Relaxed structures: Pnma Sr2Si(100) on I41/amd NbBO4(110)

1 cell of Sr2Si(100) on 2 of NbBO4(110), with [010] along [1-1-1]; the film is strained by +3.1% and −4.5% in the plane and +0.7% along its normal. The learned potential PET-MAD placed the film on the substrate, for up to three pairs of terminations. DFT then relaxed up to 6 Å on each side of the interface, with the rest of the substrate held and the rest of the film rigid, and the same atoms of each slab alone.

The interface (16 B, 16 Nb, 64 O, 12 Si and 24 Sr atoms), relaxed in r2SCAN+rVV10:
132
Lattice="5.1801 0 0 0.6216 9.3035 0 0 0 56" pbc="T T F"
O 3.9 1.044 6.626
O 4.199 3.604 6.616
O 1.621 5.696 6.626
O 1.92 8.256 6.616
B 4.041 2.324 7.37
B 1.762 6.976 7.37
Nb 2.589 0.001 7.594
Nb 5.49 4.652 7.594
O 2.803 2.059 8.232
O 5.266 2.601 8.249
O 0.524 6.711 8.232
O 2.986 7.253 8.249
O 1.191 0.373 8.95
O 4.091 5.024 8.95
O 1.706 4.284 8.956
O 4.607 8.935 8.956
B 5.18 0.001 9.742
Nb 1.45 2.327 9.707
B 2.9 4.652 9.742
Nb 4.351 6.979 9.707
O 5.029 1.22 10.515
O 3.057 3.431 10.51
O 2.75 5.872 10.515
O 0.777 8.082 10.51
O 2.434 1.226 11.126
O 0.468 3.427 11.127
O 5.335 5.878 11.126
O 3.369 8.079 11.127
B 2.59 0 11.911
Nb 4.04 2.326 11.911
B 0.311 4.652 11.911
Nb 1.761 6.978 11.911
O 3.764 0.398 12.697
O 4.317 4.254 12.697
O 1.485 5.049 12.697
O 2.038 8.906 12.697
O 0.277 1.928 13.323
O 2.624 2.723 13.323
O 3.178 6.58 13.323
O 5.525 7.375 13.323
Nb 0 0 14.109
B 1.45 2.326 14.109
Nb 2.901 4.652 14.109
B 4.351 6.978 14.109
O 1.61 1.097 14.895
O 1.291 3.555 14.895
O 4.511 5.749 14.895
O 4.192 8.207 14.895
O 4.2 1.097 15.521
O 3.881 3.555 15.521
O 1.921 5.749 15.521
O 1.602 8.207 15.521
Nb 2.59 0 16.307
B 4.04 2.326 16.307
Nb 0.311 4.652 16.307
B 1.761 6.978 16.307
O 2.867 1.928 17.093
O 5.214 2.723 17.093
O 0.587 6.58 17.093
O 2.935 7.375 17.093
O 1.174 0.398 17.719
O 1.727 4.254 17.719
O 4.075 5.049 17.719
O 4.628 8.906 17.719
B 0 0 18.505
Nb 1.45 2.326 18.505
B 2.901 4.652 18.505
Nb 4.351 6.978 18.505
O 5.032 1.223 19.297
O 3.049 3.428 19.303
O 2.741 5.881 19.294
O 0.773 8.08 19.302
O 2.445 1.22 19.937
O 0.457 3.426 19.931
O 5.318 5.881 19.942
O 3.364 8.077 19.929
Nb 4.045 2.314 20.712
B 5.475 4.648 20.689
Nb 1.754 6.978 20.706
B 3.229 9.299 20.693
O 3.787 0.372 21.504
O 4.307 4.254 21.51
O 1.49 5.037 21.475
O 2.041 8.915 21.502
O 0.232 1.996 22.218
O 2.676 2.628 22.215
O 3.12 6.664 22.188
O 5.562 7.288 22.253
Nb 2.865 4.635 22.818
Nb 0.658 9.287 22.848
B 1.442 2.349 23.037
B 4.306 7 23.038
O 1.403 1.099 23.849
O 1.517 3.644 23.779
O 4.199 5.721 23.852
O 4.345 8.251 23.851
Sr 2.975 0.554 25.62
Sr 4.2 6.152 26.211
Si 1.435 8.133 27.297
Si 3.374 3.416 27.607
Sr 0.764 1.889 28.162
Sr 1.359 5.564 29.208
Sr 3.937 8.765 29.49
Sr 3.656 3.256 30.736
Si 1.032 1.607 31.432
Si 3.932 6.254 31.534
Sr 1.388 7.895 32.27
Sr 1.079 4.165 33.365
Sr 3.519 0.854 33.674
Sr 3.826 6.425 34.766
Si 1.283 8.061 35.506
Si 3.563 3.413 35.608
Sr 0.926 1.773 36.348
Sr 1.236 5.5 37.44
Sr 3.976 8.812 37.747
Sr 3.67 3.242 38.841
Si 1.032 1.607 39.584
Si 3.932 6.254 39.685
Sr 1.388 7.895 40.421
Sr 1.079 4.165 41.516
Sr 3.519 0.854 41.825
Sr 3.826 6.425 42.917
Si 1.283 8.061 43.657
Si 3.563 3.413 43.759
Sr 0.936 1.765 44.444
Sr 1.274 5.521 45.633
Sr 3.942 8.765 45.976
Sr 3.741 3.12 46.974
Si 1.156 1.656 47.603
Si 3.843 6.18 48.087
Sr 1.345 8.246 48.842
Sr 1.164 4.361 49.337

The strained slab of Pnma Sr2Si(100) alone (12 Si and 24 Sr atoms), relaxed in r2SCAN+rVV10:
36
Lattice="5.1801 0 0 0.6216 9.3035 0 0 0 38.4" pbc="T T F"
Sr 3.382 0.671 7.46
Sr 3.814 6.093 7.911
Si 1.304 8.155 8.696
Si 3.392 3.372 9.199
Sr 0.802 1.902 9.812
Sr 1.221 5.565 10.768
Sr 3.884 8.809 11.18
Sr 3.595 3.27 12.33
Si 0.969 1.609 13.034
Si 3.868 6.256 13.135
Sr 1.324 7.897 13.871
Sr 1.016 4.167 14.966
Sr 3.456 0.856 15.276
Sr 3.762 6.426 16.367
Si 1.22 8.062 17.107
Si 3.499 3.414 17.209
Sr 0.862 1.774 17.949
Sr 1.173 5.502 19.041
Sr 3.912 8.814 19.348
Sr 3.606 3.243 20.442
Si 0.969 1.609 21.185
Si 3.868 6.256 21.286
Sr 1.324 7.897 22.022
Sr 1.016 4.167 23.117
Sr 3.456 0.856 23.427
Sr 3.762 6.426 24.518
Si 1.22 8.062 25.258
Si 3.499 3.414 25.36
Sr 0.872 1.767 26.045
Sr 1.211 5.523 27.235
Sr 3.879 8.766 27.577
Sr 3.677 3.121 28.575
Si 1.092 1.657 29.204
Si 3.78 6.182 29.689
Sr 1.281 8.248 30.443
Sr 1.1 4.362 30.938
